Relaxed structures from a DFT study of Sn on Ga's site at the Ga core of the Lomer edge dislocation in GaP (F-43m)

They can include metastable forms and reference structures, such as a clean host or a free molecule. Learned potentials proposed many of the starting structures, and made any amorphous part.

The defect in the perfect supercell (Ga287P288Sn, charge +1), relaxed in r2SCAN:
576
Lattice="20.0321 -18.8864 0 20.0321 18.8864 0 0 0 15.4207" pbc="T T T"
P 20.034 -16.524 0
Ga 22.26 -15.739 0
P 15.581 -13.376 0
P 22.257 -13.379 0
Ga 17.807 -12.59 0
Ga 24.481 -12.594 0.001
P 11.129 -10.229 0
P 17.806 -10.23 0
P 24.479 -10.232 0.001
Ga 13.355 -9.443 0
Ga 20.03 -9.444 0
Ga 26.701 -9.449 0.006
P 13.355 -7.083 0
P 20.029 -7.083 0
P 26.686 -7.085 0.006
Ga 8.905 -6.296 0
Ga 15.58 -6.297 0
Ga 22.252 -6.294 0.001
Ga 28.892 -6.281 0.043
P 8.904 -3.935 0
P 15.58 -3.936 0
P 22.254 -3.934 0
P 28.924 -3.926 0.002
P 35.62 -3.927 0.007
Ga 4.456 -3.147 0
Ga 11.13 -3.15 0
Ga 17.804 -3.149 0
Ga 24.476 -3.143 0.002
Ga 31.133 -3.112 0.043
P 4.453 -0.787 0
P 11.13 -0.789 0
P 17.805 -0.789 0
P 24.48 -0.784 0
P 31.156 -0.763 0.006
P 37.842 -0.782 0.001
Ga 0.006 0.003 0.001
Ga 6.68 -0.002 0
Ga 13.355 -0.004 0
Ga 20.03 -0.001 0
Ga 26.702 0.006 0.001
Ga 33.389 0.011 0.006
P 6.677 2.359 0
P 13.355 2.358 0
P 20.031 2.36 0
P 26.707 2.364 0
P 33.387 2.367 0.001
Ga 8.903 3.141 0.001
Ga 15.582 3.14 0
Ga 22.256 3.149 0
Ga 28.931 3.154 0
Ga 35.615 3.152 0.001
P 8.9 5.504 0.001
P 15.583 5.503 0.001
P 22.258 5.509 0
P 28.934 5.512 0
Ga 11.127 6.279 0.002
Ga 17.809 6.29 0
Ga 24.484 6.297 0
Ga 31.16 6.298 0
P 11.124 8.647 0.007
P 17.811 8.653 0.001
P 24.485 8.657 0
Ga 13.361 9.384 0.011
Ga 20.039 9.442 0
Ga 26.711 9.445 0
P 20.038 11.804 0.001
P 26.711 11.805 0
Ga 15.639 12.605 0.011
Ga 22.266 12.592 0
P 22.261 14.953 0
Ga 17.822 15.747 0.002
P 13.419 11.759 0.109
Ga 18.921 -15.737 1.928
P 18.919 -13.378 1.928
P 25.595 -13.379 1.928
Ga 14.468 -12.589 1.928
Ga 21.144 -12.592 1.928
P 14.467 -10.229 1.928
P 21.143 -10.231 1.928
P 27.818 -10.233 1.93
Ga 10.017 -9.443 1.928
Ga 16.693 -9.443 1.928
Ga 23.366 -9.444 1.929
P 10.017 -7.082 1.927
P 16.692 -7.083 1.928
P 23.361 -7.083 1.93
P 30.041 -7.086 1.935
Ga 12.242 -6.296 1.927
Ga 18.916 -6.296 1.928
Ga 25.579 -6.292 1.937
P 5.567 -3.934 1.928
P 12.242 -3.936 1.928
P 18.917 -3.936 1.928
P 25.59 -3.933 1.929
P 32.276 -3.926 1.935
Ga 14.467 -3.15 1.928
Ga 7.793 -3.149 1.928
Ga 21.141 -3.147 1.928
Ga 27.809 -3.138 1.937
Ga 34.505 -3.137 1.936
P 1.116 -0.785 1.928
P 7.791 -0.788 1.928
P 14.468 -0.789 1.928
P 21.143 -0.787 1.928
P 27.818 -0.781 1.929
P 34.501 -0.781 1.93
Ga 3.343 0.001 1.928
Ga 10.017 -0.004 1.928
Ga 16.693 -0.004 1.928
Ga 23.366 0.003 1.928
Ga 30.039 0.016 1.937
Ga 36.73 0.005 1.929
P 3.34 2.361 1.928
P 10.016 2.358 1.928
P 16.694 2.358 1.928
P 23.369 2.362 1.927
P 30.045 2.371 1.93
P 36.726 2.363 1.928
Ga 5.565 3.145 1.928
Ga 12.242 3.14 1.929
Ga 18.919 3.145 1.928
Ga 25.593 3.151 1.928
Ga 32.273 3.153 1.929
P 12.242 5.503 1.93
P 18.92 5.507 1.928
P 25.596 5.51 1.927
P 32.273 5.512 1.928
Ga 7.788 6.29 1.929
Ga 14.471 6.278 1.933
Ga 21.146 6.295 1.928
Ga 27.821 6.298 1.928
P 14.477 8.641 1.941
P 21.147 8.656 1.928
P 27.823 8.658 1.927
Ga 10.008 9.435 1.936
Ga 16.703 9.437 1.929
Ga 23.374 9.444 1.928
P 16.711 11.801 1.941
P 23.374 11.805 1.928
Ga 18.938 12.594 1.933
Ga 25.601 12.592 1.928
P 18.925 14.954 1.93
Ga 21.153 15.742 1.929
Ga 32.253 -6.28 1.979
P 20.033 -16.525 3.855
Ga 22.259 -15.739 3.855
P 15.58 -13.377 3.855
P 22.257 -13.378 3.855
Ga 17.806 -12.59 3.855
Ga 24.482 -12.593 3.856
P 11.129 -10.229 3.855
P 17.805 -10.231 3.855
P 24.481 -10.231 3.856
Ga 13.355 -9.443 3.855
Ga 20.03 -9.444 3.856
Ga 26.704 -9.445 3.858
P 13.354 -7.083 3.855
P 20.028 -7.083 3.856
P 26.703 -7.083 3.857
Ga 8.905 -6.296 3.855
Ga 15.579 -6.296 3.855
Ga 22.25 -6.295 3.858
Ga 28.923 -6.291 3.864
P 8.905 -3.935 3.855
P 15.58 -3.936 3.855
P 22.254 -3.934 3.856
P 28.931 -3.931 3.857
P 35.616 -3.931 3.857
Ga 4.456 -3.147 3.855
Ga 11.13 -3.15 3.855
Ga 17.805 -3.15 3.855
Ga 24.476 -3.144 3.857
Ga 31.153 -3.137 3.864
P 4.454 -0.787 3.855
P 11.13 -0.789 3.855
P 17.806 -0.789 3.855
P 24.48 -0.784 3.855
P 31.159 -0.78 3.856
P 37.841 -0.784 3.856
Ga 0.004 0.003 3.856
Ga 6.68 -0.002 3.855
Ga 13.355 -0.004 3.855
Ga 20.029 0 3.855
Ga 26.703 0.006 3.857
Ga 33.386 0.007 3.858
P 6.678 2.36 3.855
P 13.355 2.358 3.856
P 20.031 2.36 3.855
P 26.707 2.364 3.855
P 33.386 2.365 3.855
Ga 8.903 3.143 3.856
Ga 15.582 3.14 3.857
Ga 22.256 3.149 3.855
Ga 28.931 3.155 3.857
Ga 35.613 3.151 3.856
P 8.902 5.506 3.856
P 15.584 5.502 3.859
P 22.258 5.509 3.855
P 28.934 5.513 3.856
Ga 11.127 6.289 3.857
Ga 17.809 6.292 3.856
Ga 24.484 6.297 3.855
Ga 31.16 6.298 3.855
P 11.128 8.653 3.858
P 17.81 8.654 3.857
P 24.485 8.657 3.855
Ga 13.352 9.436 3.86
Ga 20.037 9.443 3.856
Ga 26.711 9.445 3.855
P 13.361 11.8 3.869
P 20.041 11.804 3.859
P 26.712 11.805 3.855
Ga 15.587 12.597 3.86
Ga 22.267 12.593 3.857
P 22.262 14.953 3.856
Ga 17.813 15.744 3.856
Ga 18.921 -15.737 5.783
P 18.919 -13.378 5.783
P 25.596 -13.379 5.783
Ga 14.467 -12.589 5.783
Ga 21.144 -12.591 5.783
P 14.467 -10.23 5.783
P 21.143 -10.231 5.783
P 27.82 -10.232 5.783
Ga 10.017 -9.442 5.783
Ga 16.693 -9.443 5.783
Ga 23.367 -9.444 5.783
P 10.017 -7.082 5.783
P 16.691 -7.083 5.783
P 23.366 -7.083 5.783
P 30.046 -7.083 5.783
Ga 12.242 -6.296 5.783
Ga 18.915 -6.296 5.783
Ga 25.588 -6.293 5.783
Ga 32.268 -6.291 5.783
P 5.567 -3.934 5.783
P 12.242 -3.936 5.783
P 18.917 -3.936 5.783
P 25.592 -3.933 5.783
P 32.274 -3.931 5.783
Ga 14.467 -3.15 5.783
Ga 7.793 -3.149 5.783
Ga 21.14 -3.147 5.783
Ga 27.813 -3.141 5.783
Ga 34.501 -3.141 5.783
P 1.115 -0.786 5.783
P 7.792 -0.788 5.783
P 14.468 -0.789 5.783
P 21.142 -0.786 5.783
P 27.819 -0.783 5.783
P 34.501 -0.783 5.783
Ga 3.342 0 5.783
Ga 10.018 -0.003 5.783
Ga 16.693 -0.005 5.783
Ga 23.366 0.003 5.783
Ga 30.043 0.008 5.783
Ga 36.728 0.004 5.783
P 3.34 2.361 5.783
P 10.017 2.359 5.783
P 16.695 2.356 5.783
P 23.368 2.363 5.783
P 30.046 2.366 5.783
P 36.726 2.363 5.783
Ga 5.565 3.146 5.783
Ga 12.242 3.143 5.783
Ga 18.919 3.145 5.783
Ga 25.593 3.151 5.783
Ga 32.273 3.152 5.783
P 12.242 5.506 5.783
P 18.921 5.507 5.783
P 25.596 5.511 5.783
P 32.273 5.511 5.783
Ga 7.788 6.292 5.783
Ga 14.468 6.289 5.783
Ga 21.147 6.295 5.783
Ga 27.82 6.3 5.783
P 14.47 8.652 5.783
P 21.148 8.656 5.783
P 27.822 8.659 5.783
Ga 10.01 9.441 5.783
Ga 16.696 9.442 5.783
Ga 23.374 9.444 5.783
P 16.699 11.804 5.783
P 23.376 11.804 5.783
Ga 18.926 12.594 5.783
Ga 25.602 12.592 5.783
P 18.923 14.953 5.783
Ga 21.151 15.741 5.783
P 20.033 -16.525 7.71
Ga 22.259 -15.739 7.71
P 15.58 -13.377 7.71
P 22.257 -13.378 7.71
Ga 17.806 -12.59 7.71
Ga 24.482 -12.593 7.71
P 11.129 -10.229 7.71
P 17.805 -10.231 7.71
P 24.481 -10.231 7.71
Ga 13.355 -9.443 7.71
Ga 20.03 -9.444 7.71
Ga 26.703 -9.445 7.708
P 13.354 -7.083 7.71
P 20.028 -7.083 7.71
P 26.703 -7.083 7.709
Ga 8.906 -6.296 7.711
Ga 15.579 -6.296 7.711
Ga 22.25 -6.295 7.708
Ga 28.923 -6.291 7.702
P 8.905 -3.935 7.71
P 15.58 -3.936 7.711
P 22.254 -3.934 7.71
P 28.931 -3.931 7.709
P 35.616 -3.931 7.708
Ga 4.456 -3.147 7.71
Ga 11.13 -3.15 7.71
Ga 17.804 -3.15 7.711
Ga 24.476 -3.144 7.708
Ga 31.153 -3.137 7.702
P 4.454 -0.787 7.71
P 11.13 -0.789 7.71
P 17.806 -0.789 7.711
P 24.48 -0.784 7.71
P 31.159 -0.78 7.709
P 37.841 -0.784 7.71
Ga 0.004 0.003 7.71
Ga 6.68 -0.002 7.71
Ga 13.355 -0.004 7.71
Ga 20.029 -0.001 7.71
Ga 26.703 0.006 7.708
Ga 33.386 0.007 7.708
P 6.678 2.36 7.71
P 13.355 2.358 7.71
P 20.031 2.36 7.711
P 26.707 2.364 7.71
P 33.387 2.365 7.71
Ga 8.903 3.143 7.71
Ga 15.582 3.14 7.709
Ga 22.256 3.149 7.71
Ga 28.931 3.155 7.708
Ga 35.613 3.151 7.71
P 8.902 5.506 7.71
P 15.584 5.502 7.707
P 22.258 5.509 7.71
P 28.934 5.513 7.71
Ga 11.127 6.289 7.709
Ga 17.809 6.292 7.71
Ga 24.484 6.297 7.71
Ga 31.16 6.298 7.71
P 11.128 8.653 7.708
P 17.81 8.654 7.708
P 24.485 8.657 7.71
Ga 13.352 9.436 7.705
Ga 20.037 9.443 7.71
Ga 26.711 9.445 7.711
P 13.361 11.8 7.697
P 20.04 11.804 7.707
P 26.712 11.805 7.711
Ga 15.587 12.597 7.705
Ga 22.266 12.593 7.709
P 22.262 14.953 7.71
Ga 17.813 15.744 7.709
Ga 18.921 -15.737 9.637
P 18.919 -13.378 9.638
P 25.595 -13.379 9.637
Ga 14.468 -12.589 9.637
Ga 21.144 -12.592 9.637
P 14.467 -10.229 9.638
P 21.143 -10.231 9.638
P 27.818 -10.233 9.636
Ga 10.017 -9.442 9.638
Ga 16.693 -9.443 9.638
Ga 23.366 -9.445 9.636
P 10.017 -7.082 9.638
P 16.692 -7.083 9.638
P 23.361 -7.084 9.636
P 30.041 -7.086 9.63
Ga 12.242 -6.296 9.638
Ga 18.916 -6.296 9.638
Ga 25.579 -6.292 9.629
Ga 32.254 -6.28 9.587
P 5.567 -3.934 9.638
P 12.242 -3.936 9.638
P 18.917 -3.936 9.638
P 25.589 -3.933 9.637
P 32.276 -3.926 9.63
Ga 14.467 -3.15 9.638
Ga 7.793 -3.149 9.638
Ga 21.141 -3.147 9.638
Ga 27.809 -3.138 9.628
Ga 34.505 -3.137 9.63
P 1.116 -0.785 9.637
P 7.791 -0.788 9.638
P 14.468 -0.789 9.638
P 21.143 -0.787 9.638
P 27.818 -0.781 9.636
P 34.501 -0.781 9.636
Ga 3.343 0.001 9.638
Ga 10.017 -0.004 9.638
Ga 16.693 -0.003 9.638
Ga 23.366 0.003 9.637
Ga 30.039 0.016 9.629
Ga 36.73 0.005 9.636
P 3.34 2.361 9.638
P 10.016 2.358 9.637
P 16.694 2.358 9.638
P 23.369 2.362 9.638
P 30.045 2.371 9.636
P 36.726 2.363 9.637
Ga 5.565 3.145 9.637
Ga 12.242 3.14 9.637
Ga 18.919 3.146 9.638
Ga 25.593 3.151 9.637
Ga 32.273 3.154 9.636
P 12.242 5.503 9.636
P 18.92 5.507 9.637
P 25.596 5.511 9.638
P 32.273 5.512 9.638
Ga 7.788 6.29 9.636
Ga 14.471 6.278 9.633
Ga 21.146 6.295 9.638
Ga 27.821 6.298 9.638
P 14.477 8.641 9.624
P 21.147 8.656 9.637
P 27.823 8.658 9.638
Ga 10.008 9.435 9.63
Ga 16.703 9.437 9.636
Ga 23.374 9.444 9.638
P 16.711 11.801 9.624
P 23.374 11.805 9.638
Ga 18.938 12.594 9.633
Ga 25.601 12.592 9.638
P 18.925 14.954 9.636
Ga 21.153 15.742 9.637
Ga 28.892 -6.28 11.522
Ga 31.133 -3.111 11.522
P 13.419 11.759 11.456
P 20.033 -16.524 11.565
Ga 22.26 -15.739 11.565
P 15.581 -13.376 11.565
P 22.257 -13.379 11.565
Ga 17.807 -12.59 11.565
Ga 24.481 -12.594 11.565
P 11.129 -10.229 11.566
P 17.806 -10.23 11.566
P 24.479 -10.232 11.565
Ga 13.355 -9.443 11.566
Ga 20.03 -9.444 11.566
Ga 26.701 -9.449 11.56
P 13.355 -7.083 11.566
P 20.029 -7.083 11.566
P 26.686 -7.085 11.559
Ga 8.905 -6.296 11.566
Ga 15.58 -6.297 11.566
Ga 22.251 -6.294 11.565
P 8.904 -3.935 11.566
P 15.58 -3.936 11.566
P 22.254 -3.934 11.566
P 28.924 -3.926 11.563
P 35.62 -3.927 11.559
Ga 4.456 -3.147 11.566
Ga 11.13 -3.15 11.566
Ga 17.804 -3.15 11.566
Ga 24.476 -3.143 11.564
P 4.453 -0.787 11.565
P 11.13 -0.789 11.566
P 17.805 -0.789 11.566
P 24.48 -0.784 11.565
P 31.156 -0.763 11.559
P 37.842 -0.782 11.565
Ga 0.006 0.003 11.565
Ga 6.679 -0.002 11.565
Ga 13.355 -0.004 11.566
Ga 20.03 -0.001 11.566
Ga 26.702 0.006 11.564
Ga 33.389 0.011 11.56
P 6.677 2.359 11.565
P 13.355 2.358 11.565
P 20.031 2.36 11.565
P 26.707 2.364 11.565
P 33.387 2.367 11.565
Ga 8.903 3.141 11.565
Ga 15.582 3.14 11.566
Ga 22.256 3.149 11.565
Ga 28.931 3.154 11.565
Ga 35.615 3.152 11.565
P 8.9 5.504 11.565
P 15.583 5.504 11.564
P 22.258 5.509 11.565
P 28.934 5.512 11.566
Ga 11.127 6.279 11.564
Ga 17.809 6.29 11.565
Ga 24.484 6.297 11.565
Ga 31.16 6.298 11.566
P 11.124 8.647 11.559
P 17.811 8.654 11.564
P 24.485 8.657 11.565
Ga 13.361 9.384 11.554
Ga 20.039 9.442 11.565
Ga 26.711 9.445 11.566
P 20.038 11.804 11.564
P 26.711 11.805 11.566
Ga 15.639 12.605 11.554
Ga 22.266 12.592 11.565
P 22.261 14.953 11.565
Ga 17.822 15.747 11.564
Ga 18.924 -15.734 13.493
P 18.92 -13.376 13.493
P 25.591 -13.384 13.493
Ga 14.468 -12.589 13.493
Ga 21.145 -12.591 13.493
P 14.467 -10.23 13.493
P 21.144 -10.23 13.493
P 27.804 -10.244 13.493
Ga 10.017 -9.442 13.493
Ga 16.693 -9.444 13.493
Ga 23.367 -9.444 13.493
P 10.017 -7.082 13.493
P 16.692 -7.084 13.493
P 23.364 -7.083 13.493
P 29.918 -7.127 13.493
Ga 12.242 -6.296 13.493
Ga 18.916 -6.296 13.493
Ga 25.583 -6.29 13.493
Sn 32.272 -6.293 13.493
P 5.566 -3.934 13.493
P 12.242 -3.936 13.493
P 18.917 -3.936 13.493
P 25.59 -3.932 13.493
P 32.273 -3.796 13.493
Ga 14.467 -3.15 13.493
Ga 7.793 -3.149 13.493
Ga 21.14 -3.147 13.493
Ga 27.808 -3.137 13.493
Ga 34.551 -3.112 13.493
P 1.115 -0.786 13.493
P 7.791 -0.788 13.493
P 14.468 -0.789 13.493
P 21.143 -0.787 13.493
P 27.817 -0.781 13.493
P 34.507 -0.764 13.493
Ga 3.342 -0.001 13.493
Ga 10.017 -0.004 13.493
Ga 16.693 -0.004 13.493
Ga 23.366 0.003 13.493
Ga 30.039 0.011 13.493
Ga 36.739 0.014 13.493
P 3.338 2.359 13.493
P 10.016 2.358 13.493
P 16.694 2.358 13.493
P 23.369 2.362 13.493
P 30.046 2.368 13.493
P 36.729 2.369 13.493
Ga 5.564 3.142 13.493
Ga 12.242 3.14 13.493
Ga 18.919 3.145 13.493
Ga 25.593 3.151 13.493
Ga 32.273 3.152 13.493
P 12.242 5.504 13.493
P 18.921 5.507 13.493
P 25.596 5.511 13.493
P 32.273 5.511 13.493
Ga 7.783 6.279 13.493
Ga 14.47 6.279 13.493
Ga 21.147 6.295 13.493
Ga 27.821 6.299 13.493
P 14.476 8.647 13.493
P 21.147 8.656 13.493
P 27.822 8.658 13.493
Ga 10.001 9.384 13.493
Ga 16.705 9.435 13.493
Ga 23.374 9.444 13.493
P 16.705 11.8 13.493
P 23.374 11.804 13.493
Ga 18.937 12.594 13.493
Ga 25.601 12.592 13.493
P 18.924 14.953 13.493
Ga 21.153 15.741 13.493
